Relaxed crystal structures

GaZr6N4 (Cmcm), relaxed in r2SCAN:
{"group": "Cmcm", "cell": {"a": 3.341, "b": 10.996, "c": 17.148}, "sites": [["Ga", "4c", 0, 0.1609, 0.25], ["Zr", "4a", 0, 0, 0], ["Zr", "4c", 0, 0.8541, 0.25], ["Zr", "8f", 0, 0.2767, 0.0809], ["Zr", "8f", 0, 0.4625, 0.6491], ["N", "8f", 0, 0.0933, 0.6201], ["N", "8f", 0, 0.3613, 0.538]]}

Be6BN4 (R3m), relaxed in r2SCAN:
{"group": "R3m", "cell": {"a": 2.872, "c": 62.419}, "sites": [["N", "3a", 0, 0, 0], ["Be", "3a", 0, 0, 0.6832], ["B", "3a", 0, 0, 0.0284], ["B", "3a", 0, 0, 0.3699], ["N", "3a", 0, 0, 0.3963], ["Be", "3a", 0, 0, 0.7302], ["Be", "3a", 0, 0, 0.4229], ["N", "3a", 0, 0, 0.768], ["Be", "3a", 0, 0, 0.1139], ["N", "3a", 0, 0, 0.1404], ["Be", "3a", 0, 0, 0.8077], ["Be", "3a", 0, 0, 0.1672], ["N", "3a", 0, 0, 0.8456], ["Be", "3a", 0, 0, 0.5248], ["N", "3a", 0, 0, 0.5513], ["Be", "3a", 0, 0, 0.8853], ["Be", "3a", 0, 0, 0.5781], ["N", "3a", 0, 0, 0.9232], ["Be", "3a", 0, 0, 0.269], ["N", "3a", 0, 0, 0.2955], ["Be", "3a", 0, 0, 0.9625], ["Be", "3a", 0, 0, 0.3226]]}

MgBe6N4 (P-3m1), relaxed in r2SCAN:
{"group": "P-3m1", "cell": {"a": 2.87, "c": 11.677}, "sites": [["Mg", "1a", 0, 0, 0], ["N", "2d", "1/3", "2/3", 0.1213], ["Be", "2d", "2/3", "1/3", 0.1614], ["Be", "2d", "1/3", "2/3", 0.2772], ["N", "2d", "2/3", "1/3", 0.3159], ["Be", "2c", 0, 0, 0.4109]]}

AuB6N4 (P-3), relaxed in r2SCAN:
{"group": "P-3", "cell": {"a": 4.989, "c": 31.053}, "sites": [["Au", "6g", 0.3482, 0.007, 0.1062], ["B", "6g", 0.2291, 0.1075, 0.0426], ["B", "6g", 0.2018, 0.3948, 0.0093], ["B", "2d", "2/3", "1/3", 0.2225], ["B", "6g", 0.1668, 0.3334, 0.2226], ["N", "2d", "1/3", "2/3", 0.223], ["N", "6g", 0.3333, 0.1666, 0.2225], ["N", "2d", "2/3", "1/3", 0.3337], ["N", "6g", 0.1667, 0.3333, 0.3337], ["B", "2d", "1/3", "2/3", 0.3337], ["B", "6g", 0.3333, 0.1667, 0.3337], ["B", "2d", "2/3", "1/3", 0.4446], ["B", "6g", 0.1667, 0.3333, 0.4446], ["N", "2d", "1/3", "2/3", 0.4446], ["N", "6g", 0.3333, 0.1667, 0.4446]]}

LiB6N4 (P-3m1), relaxed in r2SCAN:
{"group": "P-3m1", "cell": {"a": 5.001, "c": 28.28}, "sites": [["Li", "2d", "2/3", "1/3", 0.0934], ["Li", "2d", "1/3", "2/3", 0.0808], ["Li", "2c", 0, 0, 0.1161], ["B", "6i", 0.8814, 0.1186, 0.0492], ["B", "6i", 0.1905, 0.8095, 0.01], ["N", "2d", "2/3", "1/3", 0.1966], ["N", "6i", 0.1667, 0.8333, 0.1964], ["B", "2d", "1/3", "2/3", 0.1967], ["B", "6i", 0.8327, 0.1673, 0.1962], ["B", "2d", "2/3", "1/3", 0.3173], ["B", "6i", 0.1667, 0.8333, 0.3174], ["N", "2d", "1/3", "2/3", 0.3174], ["N", "6i", 0.8333, 0.1667, 0.3173], ["N", "2d", "2/3", "1/3", 0.4391], ["N", "6i", 0.1667, 0.8333, 0.4391], ["B", "2d", "1/3", "2/3", 0.4391], ["B", "6i", 0.8333, 0.1667, 0.4391]]}

B6AsN4 (P-3), relaxed in r2SCAN:
{"group": "P-3", "cell": {"a": 5.022, "c": 31.24}, "sites": [["As", "6g", 0.362, 0.1044, 0.1056], ["B", "6g", 0.2348, 0.1009, 0.0429], ["B", "6g", 0.2049, 0.3916, 0.0095], ["B", "2d", "2/3", "1/3", 0.2247], ["B", "6g", 0.1666, 0.3333, 0.2245], ["N", "2d", "1/3", "2/3", 0.2243], ["N", "6g", 0.3334, 0.1668, 0.2246], ["N", "2d", "2/3", "1/3", 0.3347], ["N", "6g", 0.1667, 0.3333, 0.3347], ["B", "2d", "1/3", "2/3", 0.3347], ["B", "6g", 0.3333, 0.1667, 0.3347], ["B", "2d", "2/3", "1/3", 0.4449], ["B", "6g", 0.1667, 0.3333, 0.4449], ["N", "2d", "1/3", "2/3", 0.4449], ["N", "6g", 0.3333, 0.1667, 0.4449]]}

Na6WN4 (P63mc), relaxed in r2SCAN:
{"group": "P6_3mc", "cell": {"a": 7.818, "c": 6.09}, "sites": [["W", "2b", "1/3", "2/3", 0.25], ["N", "2b", "1/3", "2/3", 0.5576], ["N", "6c", 0.2011, 0.7989, 0.1482], ["Na", "6c", 0.1413, 0.8587, 0.5337], ["Na", "6c", 0.5406, 0.4594, 0.3431]]}

Na6WN4 (P63mc), relaxed in r2SCANh:
{"group": "P6_3mc", "cell": {"a": 7.805, "c": 6.078}, "sites": [["W", "2b", "1/3", "2/3", 0.25], ["N", "2b", "1/3", "2/3", 0.5572], ["N", "6c", 0.2013, 0.7987, 0.1483], ["Na", "6c", 0.1415, 0.8585, 0.5338], ["Na", "6c", 0.5406, 0.4594, 0.3429]]}

B6AsN4 (P3), relaxed in r2SCAN:
{"group": "P3", "cell": {"a": 4.977, "c": 34.057}, "sites": [["As", "1c", "2/3", "1/3", 0.0704], ["As", "1b", "1/3", "2/3", 0.9182], ["As", "1b", "1/3", "2/3", 0.1397], ["As", "3d", 0.6168, 0.6677, 0.1976], ["B", "3d", 0.2467, 0.1233, 0.0358], ["B", "3d", 0.7529, 0.8764, 0.9528], ["B", "3d", 0.1936, 0.3873, 0.0038], ["B", "3d", 0.8064, 0.6127, 0.9849], ["B", "1c", "2/3", "1/3", 0.3037], ["B", "3d", 0.1667, 0.3334, 0.3037], ["N", "1b", "1/3", "2/3", 0.304], ["N", "3d", 0.3333, 0.1667, 0.3036], ["N", "1c", "2/3", "1/3", 0.4049], ["N", "3d", 0.1667, 0.3333, 0.4049], ["B", "1b", "1/3", "2/3", 0.4049], ["B", "3d", 0.3333, 0.1667, 0.4049], ["B", "1c", "2/3", "1/3", 0.506], ["B", "3d", 0.1667, 0.3333, 0.506], ["N", "1b", "1/3", "2/3", 0.506], ["N", "3d", 0.3333, 0.1667, 0.506], ["N", "1c", "2/3", "1/3", 0.6071], ["N", "3d", 0.1667, 0.3333, 0.6071], ["B", "1b", "1/3", "2/3", 0.6071], ["B", "3d", 0.3333, 0.1667, 0.6071], ["B", "1c", "2/3", "1/3", 0.7083], ["B", "3d", 0.1667, 0.3333, 0.7083], ["N", "1b", "1/3", "2/3", 0.7082], ["N", "3d", 0.3333, 0.1667, 0.7082], ["N", "1c", "2/3", "1/3", 0.8096], ["N", "3d", 0.1666, 0.3333, 0.8093], ["B", "1b", "1/3", "2/3", 0.8094], ["B", "3d", 0.3332, 0.1666, 0.8094]]}

LiB6N4 (P-3), relaxed in r2SCAN:
{"group": "P-3", "cell": {"a": 5, "c": 31.178}, "sites": [["Li", "6g", 0.391, -0.0061, 0.0941], ["B", "6g", 0.2281, 0.1423, 0.0434], ["B", "6g", 0.1817, 0.3915, 0.0093], ["N", "2d", "2/3", "1/3", 0.2236], ["N", "6g", 0.1666, 0.3333, 0.2237], ["B", "2d", "1/3", "2/3", 0.2236], ["B", "6g", 0.3333, 0.1667, 0.2237], ["B", "2d", "2/3", "1/3", 0.3343], ["B", "6g", 0.1667, 0.3333, 0.3343], ["N", "2d", "1/3", "2/3", 0.3343], ["N", "6g", 0.3333, 0.1667, 0.3343], ["N", "2d", "2/3", "1/3", 0.4448], ["N", "6g", 0.1667, 0.3333, 0.4448], ["B", "2d", "1/3", "2/3", 0.4448], ["B", "6g", 0.3333, 0.1667, 0.4448]]}

Na6WN4 (P42/nmc), relaxed in r2SCAN:
{"group": "P4_2/nmc", "origin": 1, "cell": {"a": 7.434, "c": 5.746}, "sites": [["W", "2a", 0, 0, 0], ["N", "8g", 0, 0.2163, 0.1755], ["Na", "8f", 0.2943, 0.2943, 0], ["Na", "4d", 0, 0.5, 0.8715]]}
